Relaxed structures from a DFT study of interstitial O in SiO2 (P3221)

They can include metastable forms and reference structures, such as a clean host or a free molecule. Learned potentials proposed many of the starting structures, and made any amorphous part.

A periodic cell (O97Si48), relaxed in HSE06:
145
Lattice="-12.2981 4.2602 0 -2.4596 -12.7805 0 7.3788 4.2602 10.8321" pbc="T T T"
Si -8.549 -6.284 0.028
Si -6.089 -2.059 0.042
O -12.008 2.789 0.503
O -4.618 -10.305 0.62
O -11.997 -6.027 0.648
O -2.168 -6.041 0.624
O -9.531 -1.781 0.626
O -7.092 -6.038 0.669
O -4.628 -1.812 0.671
O -7.08 2.479 0.653
O -2.16 -11.027 1.133
O -4.623 -6.782 1.148
O -11.997 -2.495 1.131
O -9.585 1.878 1.136
O -9.552 -6.764 1.199
O -7.092 -2.586 1.191
O -2.119 -2.461 1.176
O -4.615 1.749 1.154
Si -11.071 2.168 1.658
Si -3.61 -10.779 1.785
Si -11.015 -6.524 1.824
Si -6.064 -6.523 1.814
Si -1.149 -6.515 1.78
Si -8.548 -2.274 1.807
Si -3.584 -2.255 1.819
Si -6.064 1.994 1.809
O 0.502 -3.476 2.035
O -11.557 -7.899 2.464
O -6.585 -7.892 2.475
O -1.65 -7.883 2.457
O -9.121 -3.617 2.481
O -4.056 -3.645 2.481
O -6.561 0.614 2.464
O -1.669 0.637 2.46
O -3.532 -9.642 2.925
O -1.072 -5.375 2.923
O -8.448 -1.128 2.93
O 1.302 -1.127 2.944
O -10.962 -5.404 2.983
O -5.945 -5.4 2.964
O -3.538 -1.12 2.964
O -5.991 3.123 2.959
Si -0.205 -4.091 3.333
Si -7.527 -8.518 3.621
Si -2.597 -8.519 3.597
Si -10.036 -4.262 3.634
Si -5 -4.278 3.626
Si -7.514 -0.01 3.605
Si -2.605 0.018 3.617
Si -10.041 4.249 3.612
O 1.154 -4.445 4.195
O -1.127 -3.065 4.151
O -8.428 1.143 4.247
O -8.474 -7.385 4.264
O -3.534 -7.392 4.253
O -10.99 -3.145 4.312
O -5.945 -3.145 4.268
O 1.312 1.114 4.263
O -3.544 1.154 4.265
O -1.679 -9.157 4.758
O -9.085 -4.886 4.778
O -4.066 -4.901 4.786
O -6.611 -0.659 4.771
O -1.676 -0.6 4.782
O -9.117 3.607 4.765
O -4.136 3.647 4.783
O 0.511 -5.026 5.346
Si -8.545 -6.261 5.42
Si -3.581 -6.294 5.435
Si -6.051 -2.02 5.415
Si -1.161 -2.008 5.373
Si -8.558 2.243 5.412
Si 1.278 2.243 5.413
Si -3.626 2.265 5.43
Si 1.274 -6.456 5.607
O -7.085 -6.009 6.048
O 0.294 -1.811 6.025
O 2.754 2.452 6.016
O -2.128 -6.136 6.11
O -9.526 -1.896 6.09
O -4.605 -1.726 6.054
O -7.117 2.527 6.073
O -2.178 2.491 6.095
O -2.161 -2.531 6.524
O -4.625 -6.77 6.567
O -7.037 -2.542 6.583
O 2.744 -2.541 6.568
O -4.651 1.78 6.575
O 0.289 1.786 6.6
O -7.083 6.031 6.59
O 0.313 -7.026 6.761
Si -6.079 -6.515 7.205
Si -8.483 -2.318 7.244
Si -3.6 -2.27 7.192
Si 1.289 -2.276 7.206
Si -6.102 2.03 7.223
Si -1.172 1.981 7.247
Si 3.745 2.004 7.203
Si -1.158 -6.619 7.306
O -4.143 -3.653 7.804
O -4.153 4.891 7.845
O -9.011 -3.683 7.905
O 0.772 -3.618 7.919
O -6.604 0.642 7.864
O -1.663 0.578 7.863
O 3.25 0.634 7.88
O -1.733 -7.96 7.964
O 1.364 -1.118 8.328
O 3.766 3.163 8.322
O -5.996 -5.402 8.368
O -1.057 -5.439 8.402
O 3.87 -5.428 8.369
O -3.512 -1.185 8.381
O -1.131 3.061 8.445
O -6.029 3.151 8.382
Si 2.24 -8.5 8.998
Si -5.048 -4.262 8.99
Si -7.517 -0.011 9.018
Si -2.595 -0.035 9.029
Si 2.303 -0.009 9.014
Si -5.066 4.273 9.021
Si -0.162 -4.267 9.053
Si -0.205 4.196 9.11
O 1.332 -7.326 9.617
O -1.122 -3.15 9.705
O 3.823 -3.157 9.669
O -5.969 -3.121 9.653
O -3.537 1.107 9.66
O 1.369 1.116 9.685
O -5.962 5.426 9.699
O -1.133 5.35 9.732
O -4.068 -4.874 10.115
O -4.11 3.616 10.137
O 0.774 -4.857 10.226
O 3.229 -0.657 10.164
O -6.573 -0.626 10.171
O -1.675 -0.644 10.205
O 5.547 3.644 10.197
O 0.73 3.584 10.27
Si 1.296 -6.255 10.824
Si -6.063 -2.009 10.816
Si 3.755 -2.029 10.817
Si -3.604 2.243 10.803
Si 6.21 2.326 10.811
Si -1.151 6.536 10.821

A periodic cell (O97Si48, charge -1, net moment 1 μB), relaxed in HSE06:
145
Lattice="-12.2981 4.2602 0 -2.4596 -12.7805 0 7.3788 4.2602 10.8321" pbc="T T T"
Si -6.088 -10.53 0.002
Si -13.483 -6.237 0.01
Si -1.112 -1.859 0.021
Si -8.551 2.244 0.032
O -2.181 -6.097 0.582
O -7.085 -6.01 0.625
O -4.671 -10.273 0.711
O -12.027 -6.018 0.682
O -9.566 -1.72 0.654
O -4.65 -1.711 0.658
O -7.105 2.475 0.694
O -11.997 2.621 0.763
O -4.632 -6.817 1.084
O -9.55 -6.738 1.137
O -12.006 -2.517 1.136
O -7.108 -2.49 1.129
O -2.17 -2.399 1.116
O -4.647 1.731 1.147
O -2.182 -11.014 1.176
O -9.566 1.742 1.177
Si -3.629 -10.772 1.825
Si -10.998 -6.521 1.806
Si -6.06 -6.532 1.756
Si -1.175 -6.541 1.754
Si -8.555 -2.251 1.793
Si -3.618 -2.209 1.786
Si -6.077 1.976 1.833
Si -10.99 2.023 1.87
O -6.613 -7.89 2.417
O -1.662 -7.91 2.447
O -9.075 -3.639 2.419
O -4.111 -3.609 2.406
O -11.479 -7.915 2.454
O 0.762 -3.627 2.466
O -6.587 0.603 2.497
O -1.679 0.633 2.49
O -5.938 -5.416 2.912
O -1.12 -5.389 2.888
O -3.537 -9.659 2.991
O -10.907 -5.422 2.982
O -8.469 -1.152 2.964
O -3.563 -1.115 2.969
O -5.974 3.102 2.985
O 1.459 -1.172 3.07
Si -7.503 -8.52 3.602
Si -2.577 -8.533 3.616
Si -9.969 -4.273 3.606
Si -5.028 -4.26 3.562
Si -0.181 -4.29 3.597
Si -7.523 -0.042 3.646
Si -2.625 0.009 3.634
Si -9.879 4.236 3.665
O -5.984 -3.165 4.237
O -8.442 -7.403 4.275
O -3.498 -7.392 4.276
O -10.914 -3.155 4.263
O -1.112 -3.148 4.251
O -8.461 1.092 4.292
O -3.555 1.136 4.307
O 1.496 1.108 4.342
O -8.997 -4.899 4.726
O -4.065 -4.872 4.701
O -4.06 3.666 4.731
O -1.627 -9.166 4.753
O 0.725 -4.947 4.75
O -6.6 -0.707 4.778
O -1.693 -0.643 4.774
O -8.882 3.62 4.769
Si -8.506 -6.262 5.417
Si 1.304 -6.298 5.428
Si -3.563 -6.231 5.39
Si -6.117 -2.093 5.444
Si -1.181 -2.028 5.408
Si -3.568 2.302 5.426
Si -8.484 2.209 5.455
Si 1.371 2.27 5.451
O -2.115 -5.978 6.037
O -2.08 2.516 6.009
O -7.046 -6.048 6.057
O -9.577 -1.763 6.08
O -4.661 -1.819 6.089
O 0.263 -1.778 6.061
O -7.041 2.326 6.135
O 2.798 2.573 6.123
O 0.286 -6.807 6.576
O -4.563 -6.675 6.568
O -7.114 -2.669 6.559
O -2.183 -2.52 6.566
O 2.719 -2.424 6.563
O 0.351 1.786 6.604
O -4.53 1.905 6.644
O -7.057 6.045 6.577
Si -6.016 -6.465 7.221
Si -1.15 -6.51 7.215
Si -3.623 -2.26 7.232
Si 1.281 -2.236 7.223
Si -1.123 2.016 7.206
Si -8.502 -2.124 7.274
O -7.939 -0.402 7.314
Si 3.806 2.027 7.263
Si -5.981 2.102 7.335
O 3.179 -7.875 7.756
O -1.653 0.633 7.833
O -1.725 -7.871 7.852
O -4.079 -3.628 7.936
O 0.791 -3.619 7.886
O 3.25 0.635 7.855
O -3.965 4.941 7.933
O -6.026 3.442 8.236
O -6.226 0.9 8.328
O -1.069 -5.396 8.376
O -5.987 -5.338 8.366
O -3.529 -1.107 8.353
O 1.334 -1.095 8.361
O -1.096 3.127 8.374
O 3.907 3.088 8.467
O 3.756 -5.754 8.853
Si -7.486 -0.031 8.906
Si 2.36 -8.458 8.991
Si -0.143 -4.257 9.033
Si -2.588 0.022 8.998
Si 2.32 -0.001 9.011
Si -0.169 4.271 9.021
Si -5.013 4.386 9.025
Si -5.05 -4.239 9.063
O 3.788 -3.186 9.575
O 1.365 -7.377 9.671
O -5.987 -3.122 9.713
O -1.093 -3.123 9.667
O 1.407 1.143 9.681
O -3.487 1.173 9.655
O -1.1 5.393 9.697
O -5.874 5.566 9.687
O 3.247 -0.674 10.141
O -4.138 -4.896 10.221
O 0.759 -4.882 10.21
O -6.6 -0.623 10.18
O -1.658 -0.614 10.153
O -4.186 3.637 10.187
O 0.779 3.643 10.161
O 5.78 3.778 10.187
Si 3.754 -2.089 10.736
Si -1.159 -1.992 10.813
Si -3.628 2.27 10.819
Si 1.296 2.272 10.822

A periodic cell (O97Si48, charge -2), relaxed in HSE06:
145
Lattice="-12.2981 4.2602 0 -2.4596 -12.7805 0 7.3788 4.2602 10.8321" pbc="T T T"
Si -8.534 -6.261 0.022
Si -3.608 -6.249 0.006
Si -11.033 -2.006 0.01
Si -8.563 2.254 0.017
Si -6.173 -2.075 0.055
O -4.615 -10.291 0.632
O -12.016 -6.008 0.636
O -12.032 2.598 0.585
O -7.097 -6.016 0.703
O -2.176 -5.99 0.665
O -9.592 -1.724 0.658
O -7.11 2.484 0.678
O -4.762 -1.821 0.781
O -2.168 -11.033 1.135
O -4.631 -6.762 1.145
O -7.23 -2.707 1.089
O -12.061 -2.529 1.12
O -2.236 -2.406 1.082
O -9.607 1.784 1.136
O -9.564 -6.762 1.154
O -4.614 1.8 1.169
Si -3.617 -10.796 1.793
Si -11.021 -6.528 1.802
Si -6.058 -6.503 1.833
Si -1.17 -6.478 1.849
Si -8.622 -2.286 1.82
Si -3.635 -2.26 1.845
Si -11.093 1.981 1.77
Si -6.067 2.031 1.815
O 0.598 -3.619 2.299
O -11.548 -7.931 2.39
O -1.715 -7.904 2.408
O -1.681 0.611 2.444
O -6.562 -7.881 2.492
O -4.052 -3.657 2.529
O -9.259 -3.58 2.51
O -6.51 0.659 2.5
O -8.256 -1.175 2.901
O 1.337 -1.155 2.938
O -3.547 -9.681 2.951
O -10.96 -5.47 3
O -5.947 -5.39 2.991
O -1.118 -5.41 3.013
O -3.548 -1.132 2.991
O -6 3.171 2.953
Si -7.51 -8.509 3.632
Si -2.61 -8.528 3.584
Si -7.465 -0.005 3.614
Si -2.583 -0.016 3.632
Si -10.012 4.228 3.56
Si 0.048 -4.424 3.723
Si -10.131 -4.258 3.698
Si -4.999 -4.278 3.675
O -10.837 -1.074 3.758
O -0.921 -3.031 4.089
O -3.57 -7.418 4.242
O -8.431 1.121 4.237
O 1.369 1.117 4.22
O -8.444 -7.389 4.296
O -5.94 -3.135 4.307
O -3.516 1.135 4.273
O 1.168 -7.623 4.514
O -1.685 -9.171 4.736
O -9.028 -4.889 4.715
O -9.053 3.619 4.71
O -4.099 -4.934 4.839
O -6.531 -0.601 4.785
O -1.661 -0.628 4.79
O -4.126 3.622 4.778
Si 1.161 -6.092 5.265
Si -1.108 -2.07 5.326
Si -8.533 -6.229 5.414
O 0.002 -4.868 5.387
Si -6.086 -1.998 5.445
Si -8.538 2.248 5.378
Si -3.609 2.247 5.431
Si 1.305 2.238 5.377
Si -3.598 -6.345 5.451
O -9.623 -1.635 5.979
O 2.756 2.441 6.027
O -7.085 2.504 6.031
O -7.086 -5.979 6.074
O -4.655 -1.755 6.136
O 0.279 -1.743 6.098
O -2.168 2.498 6.092
O -2.192 -6.246 6.164
O -4.673 -6.845 6.549
O -2.172 -2.561 6.462
O -7.171 -2.457 6.536
O 2.76 -2.477 6.548
O 0.301 1.751 6.543
O -4.633 1.766 6.581
O -7.073 6.061 6.581
O 0.432 -6.849 6.684
Si -8.662 -2.173 7.119
Si -6.09 -6.524 7.216
Si -1.018 -6.547 7.239
Si -3.564 -2.28 7.197
Si 1.31 -2.242 7.215
Si -6.098 2.009 7.205
Si -1.125 2.025 7.229
Si 3.761 2.022 7.207
O 3.169 -7.826 7.797
O -4.09 -3.644 7.875
O -6.613 0.631 7.852
O 3.294 0.637 7.882
O -1.627 0.662 7.916
O -4.196 4.896 7.858
O -1.522 -7.886 8.042
O 0.864 -3.586 7.953
O 3.775 -5.355 8.332
O -1.025 3.172 8.348
O -5.96 -5.408 8.372
O -1.065 -5.355 8.359
O -3.439 -1.159 8.357
O 1.404 -1.096 8.353
O -6.05 3.134 8.359
O 3.791 3.151 8.352
Si 2.27 -8.47 8.956
Si -5.033 -4.265 9.021
Si -0.13 -4.245 9.023
Si -7.561 -0.001 8.997
Si -2.571 0.007 9.043
Si 2.334 0.022 9.02
Si -5.111 4.263 9.022
Si -0.106 4.279 9.078
O 1.398 1.167 9.648
O 1.344 -7.376 9.686
O -5.98 -3.13 9.656
O -1.066 -3.106 9.688
O 3.847 -3.103 9.674
O -3.536 1.121 9.684
O -6.034 5.4 9.677
O -1.088 5.405 9.684
O -6.625 -0.653 10.139
O -4.164 3.612 10.142
O 5.701 3.669 10.077
O -4.108 -4.873 10.187
O 0.783 -4.864 10.208
O -1.652 -0.612 10.214
O 3.235 -0.612 10.197
O 0.683 3.592 10.311
Si 1.301 -6.248 10.828
Si -6.083 -2.01 10.809
Si 6.196 2.312 10.789
